Relaxed structures from a DFT study of interstitial N at the prismatic ⟨a⟩ edge dislocation in Ru (P63/mmc)

They can include metastable forms and reference structures, such as a clean host or a free molecule. Learned potentials proposed many of the starting structures, and made any amorphous part.

The defect in the dipole's cell (NRu648), relaxed in PBEsol with the first 426 atoms held:
649
Lattice="36.5623 0 0 1.2785 27.9945 0 0 0 8.4954" pbc="T T T"
Ru 33.139 1.44 0.001
Ru 16.396 1.511 0.001
Ru 13.59 1.647 0.001
Ru 35.95 1.571 0.001
Ru 2.203 1.706 0.001
Ru 5.069 1.844 0.001
Ru 10.767 1.772 0.001
Ru 7.897 1.909 0.001
Ru 17.89 3.741 0.001
Ru 31.65 3.666 0.001
Ru 34.426 3.784 0.001
Ru 0.657 3.914 0.001
Ru 15.121 3.865 0.001
Ru 12.313 3.998 0.001
Ru 3.474 4.056 0.001
Ru 9.509 4.143 0.001
Ru 6.395 4.243 0.001
Ru 22.066 5.915 0.001
Ru 24.777 5.869 0.001
Ru 27.488 5.876 0.001
Ru 30.207 5.932 0.001
Ru 19.352 6 0.001
Ru 32.933 6.026 0.001
Ru 16.627 6.112 0.001
Ru 35.669 6.143 0.001
Ru 13.882 6.231 0.001
Ru 1.887 6.271 0.001
Ru 4.671 6.44 0
Ru 8.126 6.424 0.002
Ru 11.076 6.373 0.001
Ru 23.445 8.224 0.001
Ru 26.122 8.202 0.002
Ru 28.802 8.229 0.001
Ru 20.774 8.295 0.001
Ru 31.477 8.304 0.001
Ru 18.115 8.397 0.001
Ru 34.137 8.417 0.001
Ru 15.479 8.521 0.001
Ru 36.764 8.554 0.001
Ru 2.775 8.739 0.001
Ru 12.884 8.674 0.001
Ru 5.314 8.927 0
Ru 10.343 8.872 0.001
Ru 7.816 8.973 0
Ru 24.787 10.545 0.002
Ru 27.44 10.544 0.001
Ru 22.142 10.601 0.001
Ru 30.089 10.6 0.002
Ru 19.509 10.702 0.001
Ru 32.725 10.705 0.001
Ru 16.89 10.828 0.001
Ru 35.343 10.842 0.001
Ru 1.378 11.002 0.001
Ru 14.286 10.968 0.001
Ru 11.699 11.111 0
Ru 3.963 11.15 0
Ru 9.12 11.232 0
Ru 6.54 11.268 0
Ru 20.863 13.015 0.002
Ru 31.356 13.002 0.001
Ru 18.256 13.143 0.001
Ru 33.964 13.14 0.001
Ru 15.657 13.281 0.001
Ru 36.562 13.297 0.001
Ru 2.6 13.446 0.001
Ru 13.059 13.422 0.001
Ru 10.453 13.534 0
Ru 5.211 13.555 0
Ru 7.834 13.588 0
Ru 17.01 15.596 0.001
Ru 35.2 15.591 0.001
Ru 1.245 15.732 0.001
Ru 14.404 15.726 0.001
Ru 3.868 15.844 0.001
Ru 11.784 15.834 0.001
Ru 6.508 15.903 0
Ru 9.151 15.898 0
Ru 15.769 18.034 0.001
Ru 36.43 18.025 0.001
Ru 2.503 18.141 0.001
Ru 13.133 18.141 0.001
Ru 5.159 18.216 0.001
Ru 7.822 18.243 0
Ru 10.483 18.217 0.001
Ru 1.092 20.422 0.001
Ru 14.523 20.439 0.001
Ru 3.776 20.514 0.001
Ru 11.845 20.524 0.001
Ru 6.469 20.566 0.001
Ru 9.158 20.57 0.001
Ru 2.343 22.786 0.001
Ru 13.249 22.813 0.001
Ru 5.077 22.868 0.001
Ru 7.804 22.904 0.001
Ru 10.526 22.884 0.001
Ru 37.432 25.022 0.001
Ru 3.651 25.136 0.001
Ru 14.694 25.067 0.001
Ru 6.417 25.216 0.001
Ru 9.171 25.229 0.001
Ru 11.925 25.176 0.001
Ru 35.924 27.229 0.001
Ru 16.175 27.292 0.001
Ru 2.173 27.36 0.001
Ru 13.38 27.418 0.001
Ru 4.981 27.483 0.001
Ru 10.567 27.534 0.001
Ru 7.786 27.562 0.001
Ru 14.957 0.839 2.125
Ru 34.579 0.771 2.125
Ru 0.827 0.902 2.125
Ru 3.659 1.037 2.125
Ru 12.157 0.965 2.125
Ru 6.496 1.134 2.125
Ru 9.307 1.102 2.125
Ru 16.472 3.05 2.125
Ru 33.07 2.978 2.125
Ru 35.86 3.106 2.125
Ru 2.108 3.243 2.125
Ru 13.678 3.187 2.125
Ru 10.872 3.315 2.124
Ru 4.968 3.399 2.125
Ru 7.934 3.515 2.124
Ru 28.861 5.13 2.125
Ru 20.689 5.183 2.125
Ru 31.595 5.213 2.125
Ru 17.957 5.288 2.125
Ru 34.339 5.323 2.125
Ru 0.541 5.446 2.125
Ru 15.217 5.404 2.125
Ru 12.43 5.527 2.125
Ru 3.346 5.568 2.125
Ru 6.318 5.638 2.125
Ru 9.603 5.611 2.124
Ru 24.779 7.427 2.125
Ru 27.469 7.432 2.125
Ru 22.092 7.472 2.125
Ru 30.161 7.484 2.125
Ru 19.414 7.556 2.125
Ru 32.845 7.577 2.125
Ru 16.748 7.666 2.125
Ru 35.508 7.695 2.125
Ru 1.57 7.84 2.125
Ru 14.112 7.795 2.125
Ru 4.108 8.04 2.125
Ru 6.596 8.019 2.122
Ru 11.534 7.96 2.124
Ru 9.025 8.075 2.125
Ru 23.453 9.779 2.125
Ru 26.115 9.755 2.125
Ru 28.778 9.782 2.125
Ru 20.803 9.855 2.125
Ru 31.433 9.858 2.125
Ru 18.169 9.961 2.125
Ru 34.069 9.974 2.125
Ru 15.552 10.085 2.125
Ru 36.681 10.11 2.125
Ru 12.957 10.219 2.124
Ru 2.706 10.267 2.124
Ru 5.28 10.43 2.124
Ru 10.38 10.374 2.124
Ru 7.823 10.495 2.124
Ru 22.152 12.162 2.125
Ru 30.068 12.155 2.125
Ru 19.533 12.269 2.125
Ru 32.691 12.267 2.125
Ru 16.926 12.399 2.125
Ru 35.298 12.409 2.125
Ru 14.328 12.541 2.125
Ru 1.331 12.571 2.125
Ru 3.927 12.704 2.124
Ru 11.735 12.678 2.124
Ru 6.529 12.803 2.124
Ru 9.135 12.777 2.124
Ru 18.28 14.714 2.125
Ru 33.936 14.703 2.125
Ru 15.679 14.852 2.125
Ru 36.534 14.86 2.125
Ru 2.579 14.997 2.124
Ru 13.073 14.981 2.124
Ru 5.198 15.096 2.124
Ru 7.83 15.126 2.124
Ru 10.457 15.081 2.124
Ru 35.156 17.157 2.125
Ru 1.212 17.295 2.125
Ru 14.427 17.294 2.125
Ru 3.847 17.399 2.124
Ru 11.796 17.395 2.124
Ru 6.497 17.454 2.124
Ru 9.149 17.451 2.124
Ru 36.362 19.583 2.125
Ru 2.46 19.695 2.125
Ru 13.163 19.7 2.124
Ru 5.136 19.769 2.124
Ru 7.815 19.795 2.124
Ru 10.493 19.772 2.124
Ru 1.005 21.973 2.125
Ru 14.585 21.995 2.125
Ru 3.73 22.066 2.125
Ru 6.45 22.121 2.124
Ru 9.16 22.127 2.124
Ru 11.872 22.081 2.124
Ru 2.289 24.333 2.125
Ru 5.052 24.422 2.124
Ru 10.537 24.442 2.125
Ru 13.284 24.367 2.125
Ru 7.796 24.463 2.124
Ru 14.748 26.611 2.125
Ru 37.363 26.559 2.125
Ru 3.606 26.682 2.125
Ru 11.949 26.733 2.125
Ru 6.4 26.777 2.125
Ru 9.174 26.795 2.124
Ru 33.139 1.44 4.249
Ru 16.396 1.511 4.249
Ru 13.59 1.647 4.249
Ru 35.95 1.571 4.249
Ru 2.203 1.706 4.249
Ru 5.069 1.844 4.248
Ru 10.767 1.772 4.249
Ru 7.897 1.909 4.248
Ru 17.89 3.741 4.249
Ru 31.65 3.666 4.249
Ru 34.426 3.784 4.249
Ru 0.657 3.914 4.249
Ru 15.121 3.864 4.249
Ru 12.313 3.998 4.249
Ru 3.474 4.056 4.248
Ru 9.509 4.143 4.249
Ru 6.395 4.243 4.249
Ru 22.066 5.915 4.249
Ru 24.777 5.869 4.249
Ru 27.488 5.876 4.249
Ru 30.207 5.932 4.249
Ru 19.352 6 4.249
Ru 32.933 6.026 4.249
Ru 16.627 6.112 4.249
Ru 35.669 6.143 4.249
Ru 13.882 6.231 4.248
Ru 1.887 6.271 4.248
Ru 4.671 6.439 4.248
Ru 8.126 6.424 4.25
Ru 11.076 6.373 4.249
Ru 23.445 8.224 4.249
Ru 26.122 8.202 4.249
Ru 28.802 8.229 4.249
Ru 20.774 8.295 4.249
Ru 31.477 8.304 4.249
Ru 18.115 8.397 4.249
Ru 34.137 8.417 4.249
Ru 15.479 8.521 4.249
Ru 36.764 8.554 4.249
Ru 2.775 8.739 4.248
Ru 12.884 8.674 4.248
Ru 5.314 8.927 4.248
Ru 10.343 8.872 4.249
Ru 7.816 8.973 4.247
Ru 24.787 10.545 4.249
Ru 27.44 10.544 4.249
Ru 22.142 10.601 4.249
Ru 30.089 10.6 4.249
Ru 19.509 10.702 4.249
Ru 32.725 10.705 4.249
Ru 16.89 10.828 4.249
Ru 35.343 10.842 4.249
Ru 1.378 11.002 4.248
Ru 14.286 10.968 4.249
Ru 11.699 11.111 4.248
Ru 3.963 11.15 4.248
Ru 9.12 11.232 4.248
Ru 6.54 11.268 4.248
Ru 20.863 13.015 4.249
Ru 31.356 13.002 4.249
Ru 18.256 13.143 4.249
Ru 33.964 13.14 4.249
Ru 15.657 13.281 4.249
Ru 36.562 13.297 4.249
Ru 2.6 13.446 4.248
Ru 13.059 13.422 4.248
Ru 10.453 13.534 4.248
Ru 5.211 13.555 4.248
Ru 7.834 13.588 4.248
Ru 17.01 15.596 4.249
Ru 35.2 15.591 4.249
Ru 1.245 15.732 4.248
Ru 14.404 15.726 4.248
Ru 3.868 15.844 4.248
Ru 11.784 15.834 4.248
Ru 6.508 15.903 4.248
Ru 9.151 15.898 4.248
Ru 15.769 18.034 4.249
Ru 36.43 18.025 4.249
Ru 2.503 18.141 4.248
Ru 13.133 18.141 4.248
Ru 5.159 18.216 4.248
Ru 7.822 18.243 4.248
Ru 10.483 18.217 4.248
Ru 1.092 20.422 4.249
Ru 14.523 20.439 4.248
Ru 3.776 20.514 4.248
Ru 11.845 20.524 4.248
Ru 6.469 20.566 4.248
Ru 9.158 20.57 4.248
Ru 2.343 22.786 4.249
Ru 13.249 22.813 4.248
Ru 5.077 22.868 4.248
Ru 7.804 22.904 4.248
Ru 10.526 22.884 4.248
Ru 37.432 25.022 4.249
Ru 3.651 25.136 4.249
Ru 14.694 25.067 4.249
Ru 6.417 25.216 4.248
Ru 9.171 25.229 4.248
Ru 11.925 25.176 4.248
Ru 35.924 27.229 4.249
Ru 16.175 27.292 4.249
Ru 2.173 27.36 4.249
Ru 13.38 27.418 4.249
Ru 4.981 27.483 4.249
Ru 10.567 27.534 4.248
Ru 7.786 27.562 4.248
Ru 14.957 0.839 6.372
Ru 34.579 0.771 6.373
Ru 0.827 0.902 6.372
Ru 3.659 1.037 6.372
Ru 12.157 0.965 6.373
Ru 6.496 1.134 6.372
Ru 9.307 1.102 6.372
Ru 16.472 3.05 6.373
Ru 33.07 2.978 6.373
Ru 35.86 3.106 6.372
Ru 2.108 3.243 6.372
Ru 13.678 3.187 6.373
Ru 10.872 3.315 6.372
Ru 4.968 3.399 6.372
Ru 7.934 3.515 6.372
Ru 28.861 5.13 6.373
Ru 20.689 5.183 6.373
Ru 31.595 5.213 6.373
Ru 17.957 5.288 6.373
Ru 34.339 5.323 6.372
Ru 0.541 5.446 6.372
Ru 15.217 5.404 6.373
Ru 12.43 5.527 6.373
Ru 3.346 5.568 6.373
Ru 6.318 5.638 6.373
Ru 9.602 5.611 6.372
Ru 24.779 7.427 6.373
Ru 27.469 7.432 6.373
Ru 22.092 7.472 6.373
Ru 30.161 7.484 6.373
Ru 19.414 7.556 6.373
Ru 32.845 7.577 6.372
Ru 16.748 7.666 6.373
Ru 35.508 7.695 6.373
Ru 1.57 7.84 6.373
Ru 14.112 7.795 6.372
Ru 4.108 8.04 6.372
Ru 6.596 8.019 6.37
Ru 11.534 7.96 6.372
Ru 9.025 8.075 6.372
Ru 23.453 9.779 6.373
Ru 26.115 9.755 6.373
Ru 28.778 9.782 6.373
Ru 20.803 9.855 6.373
Ru 31.433 9.858 6.373
Ru 18.169 9.961 6.373
Ru 34.069 9.974 6.373
Ru 15.552 10.085 6.372
Ru 36.681 10.11 6.372
Ru 12.957 10.219 6.372
Ru 2.706 10.267 6.372
Ru 5.28 10.43 6.371
Ru 10.38 10.374 6.372
Ru 7.823 10.495 6.371
Ru 22.152 12.162 6.373
Ru 30.068 12.155 6.373
Ru 19.533 12.269 6.373
Ru 32.691 12.267 6.373
Ru 16.926 12.399 6.372
Ru 35.298 12.409 6.372
Ru 14.328 12.541 6.372
Ru 1.331 12.571 6.372
Ru 3.927 12.704 6.372
Ru 11.735 12.678 6.372
Ru 6.529 12.803 6.371
Ru 9.135 12.777 6.371
Ru 18.28 14.714 6.372
Ru 33.936 14.703 6.373
Ru 15.679 14.852 6.372
Ru 36.534 14.86 6.372
Ru 2.579 14.997 6.372
Ru 13.073 14.981 6.372
Ru 5.198 15.096 6.371
Ru 7.83 15.126 6.372
Ru 10.457 15.081 6.371
Ru 35.156 17.157 6.373
Ru 1.212 17.295 6.372
Ru 14.427 17.294 6.372
Ru 3.847 17.399 6.372
Ru 11.796 17.395 6.372
Ru 6.497 17.454 6.372
Ru 9.149 17.451 6.372
Ru 36.362 19.583 6.372
Ru 2.46 19.695 6.372
Ru 13.163 19.7 6.372
Ru 5.136 19.769 6.372
Ru 7.815 19.795 6.372
Ru 10.493 19.772 6.372
Ru 1.005 21.973 6.372
Ru 14.585 21.995 6.372
Ru 3.73 22.066 6.372
Ru 6.45 22.121 6.372
Ru 9.16 22.127 6.372
Ru 11.872 22.081 6.372
Ru 2.289 24.333 6.372
Ru 5.052 24.422 6.372
Ru 10.537 24.442 6.372
Ru 13.284 24.367 6.372
Ru 7.796 24.463 6.372
Ru 14.748 26.611 6.372
Ru 37.363 26.559 6.372
Ru 3.606 26.682 6.372
Ru 11.949 26.733 6.372
Ru 6.4 26.777 6.372
Ru 9.174 26.795 6.372
Ru 24.767 1.183 0.006
Ru 27.546 1.217 0.006
Ru 21.99 1.253 0.005
Ru 30.343 1.323 0.003
Ru 19.186 1.387 0.002
Ru 23.404 3.544 0.003
Ru 26.14 3.526 0.003
Ru 20.659 3.624 0.002
Ru 28.884 3.573 0.002
Ru 23.478 12.914 0.001
Ru 26.107 12.871 0
Ru 28.739 12.904 0.001
Ru 24.797 15.215 0
Ru 27.407 15.199 0.001
Ru 22.198 15.315 0
Ru 30.01 15.294 0
Ru 32.603 15.433 0.001
Ru 19.608 15.453 0.001
Ru 26.103 17.493 0.001
Ru 31.231 17.735 0
Ru 18.379 17.906 0.001
Ru 33.817 17.887 0.001
Ru 29.817 19.996 0.003
Ru 32.374 20.164 0.003
Ru 17.18 20.327 0.002
Ru 34.995 20.303 0.002
Ru 30.705 22.43 0.002
Ru 18.695 22.59 0
Ru 33.44 22.554 0.003
Ru 15.971 22.708 0.001
Ru 36.175 22.677 0.002
Ru 29.086 24.614 0
Ru 22.991 24.674 0
Ru 20.242 24.818 0.002
Ru 31.862 24.771 0.006
Ru 17.449 24.947 0.001
Ru 34.666 24.899 0.002
Ru 24.651 26.839 0.006
Ru 27.438 26.817 0.01
Ru 21.778 27.028 0.006
Ru 30.298 26.97 0.005
Ru 33.127 27.103 0.003
Ru 18.972 27.16 0.002
Ru 26.035 24.51 0.064
N 26.054 22.606 0.576
Ru 23.378 0.436 2.129
Ru 26.156 0.415 2.129
Ru 28.973 0.525 2.127
Ru 20.554 0.579 2.125
Ru 31.771 0.644 2.126
Ru 17.762 0.705 2.125
Ru 22.019 2.811 2.128
Ru 24.769 2.754 2.128
Ru 27.52 2.776 2.128
Ru 19.247 2.928 2.126
Ru 30.289 2.865 2.127
Ru 23.414 5.107 2.126
Ru 26.133 5.088 2.126
Ru 24.786 12.099 2.124
Ru 27.429 12.096 2.124
Ru 26.101 14.41 2.123
Ru 28.725 14.448 2.124
Ru 23.481 14.46 2.123
Ru 20.875 14.572 2.125
Ru 31.335 14.556 2.125
Ru 27.389 16.74 2.124
Ru 24.807 16.762 2.123
Ru 22.231 16.887 2.121
Ru 29.968 16.858 2.122
Ru 19.643 17.021 2.124
Ru 32.558 16.997 2.125
Ru 17.043 17.164 2.125
Ru 23.581 19.128 2.115
Ru 26.096 19.051 2.129
Ru 28.61 19.087 2.121
Ru 21.041 19.321 2.122
Ru 31.153 19.278 2.123
Ru 33.735 19.445 2.126
Ru 18.448 19.471 2.125
Ru 15.819 19.596 2.125
Ru 29.419 21.54 2.147
Ru 22.722 21.587 2.135
Ru 32.113 21.732 2.131
Ru 20.022 21.763 2.128
Ru 17.291 21.881 2.125
Ru 34.858 21.853 2.127
Ru 21.589 23.995 2.125
Ru 30.508 23.953 2.131
Ru 18.796 24.134 2.125
Ru 33.319 24.092 2.126
Ru 36.086 24.215 2.126
Ru 16.04 24.254 2.126
Ru 23.161 26.206 2.129
Ru 28.908 26.153 2.134
Ru 31.76 26.302 2.13
Ru 20.334 26.352 2.126
Ru 34.564 26.434 2.126
Ru 17.536 26.487 2.125
Ru 24.325 23.836 2.163
Ru 27.752 23.769 2.17
Ru 26.05 26.048 2.163
Ru 26.002 21.692 2.307
Ru 23.478 12.913 4.248
Ru 26.106 12.871 4.248
Ru 28.739 12.904 4.248
Ru 24.798 15.215 4.246
Ru 27.406 15.198 4.245
Ru 22.198 15.317 4.247
Ru 30.009 15.298 4.247
Ru 32.603 15.431 4.248
Ru 19.607 15.451 4.248
Ru 26.104 17.493 4.241
Ru 23.547 17.616 4.244
Ru 28.651 17.581 4.246
Ru 31.23 17.738 4.248
Ru 20.97 17.77 4.247
Ru 18.379 17.906 4.248
Ru 33.817 17.886 4.249
Ru 22.386 20.027 4.25
Ru 27.311 19.958 4.247
Ru 29.823 19.962 4.247
Ru 32.37 20.163 4.249
Ru 17.181 20.327 4.248
Ru 34.995 20.303 4.249
Ru 18.698 22.592 4.248
Ru 15.971 22.708 4.249
Ru 36.175 22.677 4.25
Ru 23.011 24.686 4.25
Ru 20.24 24.813 4.25
Ru 17.452 24.948 4.25
Ru 21.773 27.033 4.25
Ru 21.997 1.246 4.252
Ru 24.768 1.184 4.255
Ru 27.54 1.211 4.253
Ru 30.342 1.323 4.252
Ru 19.187 1.386 4.251
Ru 23.403 3.545 4.251
Ru 26.14 3.526 4.251
Ru 20.657 3.625 4.25
Ru 28.886 3.574 4.251
Ru 24.894 19.914 4.27
Ru 19.81 20.197 4.252
Ru 27.801 22.313 4.286
Ru 24.235 22.353 4.258
Ru 30.674 22.428 4.254
Ru 21.451 22.462 4.252
Ru 33.434 22.555 4.251
Ru 26.045 24.392 4.262
Ru 29.053 24.624 4.259
Ru 31.864 24.766 4.253
Ru 34.662 24.899 4.251
Ru 27.451 26.836 4.257
Ru 24.637 26.857 4.257
Ru 30.304 26.973 4.256
Ru 33.127 27.104 4.251
Ru 18.972 27.16 4.25
Ru 25.749 21.543 6.269
Ru 24.373 23.845 6.34
Ru 23.378 0.435 6.381
Ru 26.154 0.412 6.382
Ru 28.969 0.521 6.379
Ru 20.555 0.576 6.377
Ru 31.771 0.644 6.375
Ru 17.762 0.706 6.374
Ru 22.019 2.81 6.374
Ru 24.769 2.755 6.376
Ru 27.519 2.775 6.374
Ru 19.247 2.928 6.373
Ru 30.289 2.865 6.374
Ru 23.414 5.107 6.374
Ru 26.134 5.088 6.374
Ru 24.786 12.098 6.372
Ru 27.43 12.095 6.372
Ru 26.102 14.41 6.372
Ru 28.726 14.445 6.371
Ru 23.481 14.458 6.371
Ru 20.875 14.571 6.372
Ru 31.336 14.555 6.371
Ru 27.395 16.728 6.368
Ru 24.809 16.758 6.367
Ru 22.23 16.88 6.373
Ru 29.97 16.855 6.374
Ru 19.643 17.023 6.372
Ru 32.558 16.996 6.372
Ru 17.043 17.164 6.372
Ru 26.116 19.004 6.36
Ru 23.579 19.122 6.37
Ru 28.62 19.08 6.369
Ru 21.042 19.32 6.374
Ru 31.156 19.278 6.376
Ru 33.736 19.445 6.373
Ru 18.447 19.469 6.372
Ru 15.818 19.596 6.372
Ru 29.413 21.541 6.364
Ru 22.779 21.612 6.364
Ru 32.112 21.728 6.373
Ru 20.013 21.757 6.371
Ru 17.292 21.881 6.372
Ru 34.858 21.854 6.373
Ru 27.656 23.744 6.358
Ru 21.588 23.996 6.372
Ru 30.512 23.951 6.376
Ru 18.8 24.135 6.372
Ru 33.312 24.092 6.375
Ru 36.086 24.215 6.373
Ru 16.04 24.254 6.372
Ru 26.053 26.023 6.368
Ru 28.897 26.147 6.381
Ru 23.155 26.213 6.376
Ru 31.759 26.301 6.375
Ru 20.338 26.353 6.373
Ru 34.564 26.433 6.374
Ru 17.535 26.486 6.373
Ru 23.546 17.616 8.493
Ru 28.655 17.581 8.494
Ru 20.97 17.768 8.494
Ru 24.898 19.892 8.458
Ru 27.317 19.891 8.479
Ru 22.392 20.056 8.494
Ru 19.808 20.197 8.494
Ru 27.869 22.219 8.493
Ru 24.22 22.31 8.477
Ru 21.42 22.463 8.488
